Relaxed structures from a DFT study of the aqueous equilibrium [Sb(C2O4)(OH)(H2O)] ⇌ [Sb(C2O4)(OH)2]⁻ + H⁺; ligand, in any protonation state: oxalate

They can include metastable forms and fragments. Learned potentials proposed many of the starting structures.

A dissolved species (2 C, 5 H, 7 O and 1 Sb atoms, singlet), relaxed in B3LYP-D4 in a continuum of water:
15
pbc="F F F"
Sb -0.499 -0.649 0.124
O 0.555 -0.157 -1.684
C 0.372 1.023 -2.192
O 0.897 1.433 -3.217
C -0.609 1.931 -1.384
O -0.862 3.064 -1.768
O -1.1 1.378 -0.32
O 1.096 0.081 1.08
O 1.041 -2.647 -0.342
O -1.77 0.157 2.178
H 1.163 -0.282 1.98
H 0.877 -3.356 0.303
H 1.976 -2.409 -0.219
H -1.368 0.945 2.582
H -1.769 -0.515 2.88

A dissolved species (2 C, 3 H, 6 O and 1 Sb atoms, singlet), relaxed in B3LYP-D4 in a continuum of water:
12
pbc="F F F"
Sb -0.065 1.239 0.486
O 0.451 -0.805 0.587
C -0.517 -1.677 0.67
O -0.352 -2.882 0.746
C -1.952 -1.061 0.667
O -2.934 -1.784 0.738
O -1.975 0.233 0.59
O -0.38 1.191 -1.48
O 2.293 1.181 -0.017
H 2.529 0.576 -0.743
H 2.632 2.054 -0.283
H 0.269 1.735 -1.96

A dissolved species (2 C, 1 H, 5 O and 1 Sb atoms, singlet), relaxed in B3LYP-D4 in a continuum of water:
9
pbc="F F F"
Sb 0.509 0.868 -1.502
O -1.185 0.715 -0.281
C -0.984 0.34 0.957
O -1.86 0.204 1.787
C 0.512 0.072 1.314
O 1.345 0.258 0.321
O 0.837 -0.277 2.431
O 0.295 -1.021 -2.046
H 0.531 -1.159 -2.981

A dissolved species (2 C, 5 H, 7 O and 1 Sb atoms, singlet), relaxed in B3LYP-D4 in a continuum of water:
15
pbc="F F F"
Sb 0.741 -0.724 0.736
O -0.611 1.868 -3.949
C -0.935 1.181 -3.008
O -2.16 0.698 -2.866
C 0.057 0.796 -1.869
O -0.489 0.078 -0.953
O 1.217 1.187 -1.925
O -1.029 -1.131 1.562
O 0.611 1.082 1.58
O 1.696 -1.349 2.978
H -2.2 0.173 -2.039
H -1.159 -2.09 1.66
H 1.366 1.642 1.334
H 1.798 -2.313 3.059
H 1.096 -1.097 3.701

A dissolved species (2 C, 5 H, 7 O and 1 Sb atoms, singlet), relaxed in B3LYP-D4 in a continuum of water:
15
pbc="F F F"
Sb -0.106 -0.792 0.256
O -2.079 2.835 0.863
C -1.328 1.872 0.815
O -1.587 0.761 0.197
C 0.06 1.911 1.53
O 0.76 0.828 1.405
O 0.408 2.907 2.149
O 0.589 0.04 -1.422
O -1.974 -1.663 -1.266
O 2.325 -1.454 0.597
H 2.526 -2.28 0.126
H -1.746 -2.544 -1.608
H -2.08 -1.107 -2.056
H 1.279 -0.513 -1.826
H 2.952 -0.801 0.241

A dissolved species with 12 outer waters (2 C, 29 H, 19 O and 1 Sb atoms, singlet), relaxed in B3LYP-D4 in a continuum of water:
51
pbc="F F F"
Sb -1.506 0.08 -0.505
O -0.384 0.319 -2.331
C -0.099 1.507 -2.735
O 0.547 1.76 -3.75
C -0.648 2.657 -1.839
O -0.464 3.827 -2.146
O -1.299 2.25 -0.796
O 0.248 0.245 0.474
O -0.779 -2.167 -1.125
O -2.403 1.044 1.718
H 0.384 -0.409 1.209
H -0.735 -2.668 -0.272
H 0.106 -2.216 -1.566
H -1.747 1.646 2.104
H -2.383 0.227 2.29
O -3.998 3.033 -0.826
H -4.447 2.8 0.002
H -3.044 2.934 -0.628
O 2.602 -0.298 -0.751
H 2.382 -0.99 -1.416
H 1.721 -0.076 -0.356
O 1.558 -0.65 -4.782
H 0.95 -0.96 -5.469
H 1.185 0.212 -4.482
O 3.58 -1.457 1.524
H 3.321 -1.027 0.668
H 4.184 -0.83 1.95
O 2.89 2.507 -1.079
H 2.315 2.69 -0.304
H 2.889 1.528 -1.125
O -0.915 -3.114 1.41
H -0.113 -2.679 1.801
H -0.871 -4.046 1.67
O 1.604 -2.175 -2.519
H 2.062 -3.009 -2.704
H 1.561 -1.687 -3.383
O -3.6 0.852 -2.548
H -4.294 0.183 -2.455
H -3.888 1.595 -1.971
O 0.989 -1.525 2.39
H 1.966 -1.512 2.244
H 0.798 -1.241 3.309
O 1.17 2.709 1.173
H 0.794 1.815 0.974
H 1.704 2.584 1.971
O -2.305 -1.264 3.123
H -1.585 -1.125 3.774
H -1.951 -1.947 2.513
O -0.096 -0.77 4.825
H 0.039 -1.309 5.62
H 0.002 0.149 5.123

A dissolved species with 12 outer waters (2 C, 27 H, 18 O and 1 Sb atoms, singlet), relaxed in B3LYP-D4 in a continuum of water:
48
pbc="F F F"
Sb -0.212 1.091 2.147
O -0.321 -1.022 1.94
C -1.492 -1.59 1.899
O -1.674 -2.795 1.806
C -2.709 -0.62 1.983
O -3.847 -1.067 1.982
O -2.385 0.63 2.047
O -0.473 1.488 0.212
O 1.911 0.554 1.616
H 1.996 0.021 0.759
H 2.403 1.408 1.431
H 0.375 1.656 -0.284
O 2.111 -2.726 2.204
H 2.869 -2.459 1.644
H 1.445 -2.021 2.103
O -4.359 -0.228 -1.24
H -4.377 0.609 -0.711
H -4.66 0.029 -2.124
O 0.404 -2.459 -1.436
H 0.363 -3.142 -0.727
H -0.408 -1.908 -1.333
O 0.4 -4.302 0.667
H -0.391 -3.909 1.093
H 1.132 -3.889 1.181
O 2.293 -0.7 -0.668
H 3.088 -1.223 -0.426
H 1.603 -1.366 -0.942
O -0.255 2.412 -3.283
H -0.942 2.739 -2.658
H -0.113 3.14 -3.908
O -1.601 -0.619 -1.225
H -1.258 0.127 -0.686
H -2.58 -0.519 -1.236
O 2.958 2.876 0.832
H 2.592 2.724 -0.069
H 3.918 2.935 0.715
O -4.155 2.052 0.296
H -3.514 2.539 -0.268
H -3.597 1.662 0.998
O 1.675 1.903 -1.392
H 1.965 0.966 -1.398
H 1.104 2.057 -2.182
O -2.042 3.142 -1.219
H -1.877 4.066 -0.978
H -1.476 2.608 -0.603
O 4.326 -2.183 0.499
H 4.692 -2.984 0.092
H 5.094 -1.704 0.848

A dissolved species (2 C, 2 H, 6 O and 1 Sb atoms, charge -1, singlet), relaxed in B3LYP-D4 in a continuum of water:
11
pbc="F F F"
Sb -1.263 -0.838 0.377
O 1.015 2.23 -1.389
C 0.423 1.482 -0.62
O -0.213 0.414 -1.001
C 0.393 1.777 0.917
O -0.242 0.919 1.612
O 0.965 2.79 1.334
O 0.414 -1.747 1.031
O -1.409 -2.124 -1.214
H 0.487 -2.631 0.632
H -0.568 -2.273 -1.678

A dissolved species (2 C, 4 H, 7 O and 1 Sb atoms, charge -1, singlet), relaxed in B3LYP-D4 in a continuum of water:
14
pbc="F F F"
Sb -0.216 -0.055 0.652
O 1.556 -1.578 -0.104
C 2.576 -1.001 -0.59
O 3.612 -1.543 -1.003
C 2.486 0.563 -0.657
O 1.392 1.093 -0.209
O 3.419 1.218 -1.113
O -2.798 -0.788 1.276
O -0.877 -0.61 -1.172
O -1.125 1.783 0.454
H -3.012 -0.495 2.176
H -3.436 -0.323 0.711
H -1.647 -0.069 -1.414
H -1.932 1.804 0.994

A dissolved species (2 C, 2 H, 6 O and 1 Sb atoms, charge -1, singlet), relaxed in B3LYP-D4 in a continuum of water:
11
pbc="F F F"
Sb 0.08 -1.168 -0.885
O -1.745 0.342 -0.547
C -1.421 1.494 -0.114
O -2.181 2.445 0.104
C 0.11 1.689 0.154
O 0.864 0.662 -0.104
O 0.538 2.755 0.58
O 1.895 -1.939 -0.295
O -0.624 -1.796 0.886
H 2.479 -2.059 -1.062
H 0.004 -2.424 1.283

A dissolved species (2 C, 2 H, 6 O and 1 Sb atoms, charge -1, singlet), relaxed in B3LYP-D4 in a continuum of water:
11
pbc="F F F"
Sb -0.896 0.782 0.842
O -0.081 -1.078 0.172
C 1.183 -1.23 -0.092
O 1.679 -2.293 -0.445
C 2.069 0.052 0.064
O 1.436 1.097 0.42
O 3.281 -0.04 -0.16
O -2.695 -0.096 0.368
O -0.943 1.591 -0.995
H -3.187 -0.31 1.178
H -1.845 1.526 -1.353

A dissolved species with 12 outer waters (2 C, 26 H, 18 O and 1 Sb atoms, charge -1, singlet), relaxed in B3LYP-D4 in a continuum of water:
47
pbc="F F F"
Sb -2.473 -0.693 0.616
O -0.56 2.752 -0.839
C -1.18 1.929 -0.168
O -1.625 0.813 -0.646
C -1.463 2.177 1.347
O -2.062 1.225 1.937
O -1.09 3.241 1.858
O -0.694 -1.147 1.442
O -2.089 -1.898 -1.004
H -0.292 -1.981 1.078
H -1.158 -1.823 -1.339
O 1.681 0.199 0.832
H 0.806 -0.155 1.103
H 1.88 0.952 1.432
O -1.962 -4.486 -0.178
H -2.111 -3.57 -0.532
H -2.019 -5.069 -0.95
O -0.196 -0.439 4.033
H 0.607 -0.912 4.295
H -0.368 -0.724 3.1
O 0.471 -1.825 -2.053
H 0.177 -2.022 -2.973
H 0.817 -0.899 -2.056
O 1.753 4.002 0.235
H 0.909 3.632 -0.095
H 1.958 3.471 1.038
O 2.311 2.384 2.43
H 1.635 2.384 3.159
H 3.178 2.392 2.863
O 1.504 0.724 -1.812
H 0.831 1.421 -1.885
H 1.608 0.603 -0.831
O 0.557 -3.329 0.317
H -0.226 -3.907 0.182
H 0.661 -2.876 -0.548
O 0.255 2.295 4.185
H 0.056 1.327 4.14
H -0.356 2.703 3.536
O -0.674 -2.349 -4.519
H -1.613 -2.267 -4.217
H -0.58 -3.269 -4.806
O -3.192 -1.957 -3.46
H -2.888 -1.928 -2.513
H -3.778 -2.726 -3.514
O 3.714 3.554 -1.636
H 3.012 3.723 -0.96
H 4.266 4.349 -1.621

A dissolved species with 12 outer waters (2 C, 28 H, 19 O and 1 Sb atoms, charge -1, singlet), relaxed in B3LYP-D4 in a continuum of water:
50
pbc="F F F"
Sb -0.115 0.462 1.928
O 1.709 -1.102 1.386
C 2.725 -0.557 0.876
O 3.786 -1.128 0.551
C 2.621 0.983 0.641
O 1.535 1.545 1.049
O 3.538 1.594 0.093
O -2.638 -0.248 2.526
O -0.643 -0.191 0.101
O -1.057 2.279 1.528
H -2.933 0.283 3.282
H -3.307 -0.095 1.81
H -1.349 0.377 -0.294
H -1.595 2.548 2.291
O -1.2 -2.715 -0.807
H -0.969 -1.838 -0.419
H -0.88 -2.653 -1.735
O 2.3 3.813 -1.178
H 2.794 3.128 -0.679
H 1.53 4.039 -0.602
O -2.969 -3.004 2.678
H -2.84 -2.029 2.752
H -3.628 -3.222 3.354
O -3.807 -2.749 0.015
H -2.911 -2.765 -0.406
H -3.613 -2.957 0.958
O 1.151 2.268 -3.113
H 1.552 2.867 -2.43
H 0.237 2.576 -3.209
O 1.184 -0.254 -1.975
H 0.581 -0.197 -1.198
H 1.159 0.643 -2.383
O 3.99 -3.849 0.973
H 4.843 -4.09 0.581
H 3.911 -2.878 0.82
O -2.562 1.647 -0.713
H -2.166 2.055 0.09
H -3.302 1.097 -0.371
O -4.353 -0.141 0.415
H -5.303 -0.024 0.561
H -4.221 -1.105 0.189
O 0.093 4.449 0.368
H -0.606 4.835 -0.181
H -0.321 3.649 0.785
O -0.044 -2.259 -3.328
H -0.668 -1.879 -3.964
H 0.422 -1.478 -2.927
O 6.24 -0.217 -0.347
H 6.756 -1.035 -0.305
H 5.341 -0.476 -0.04
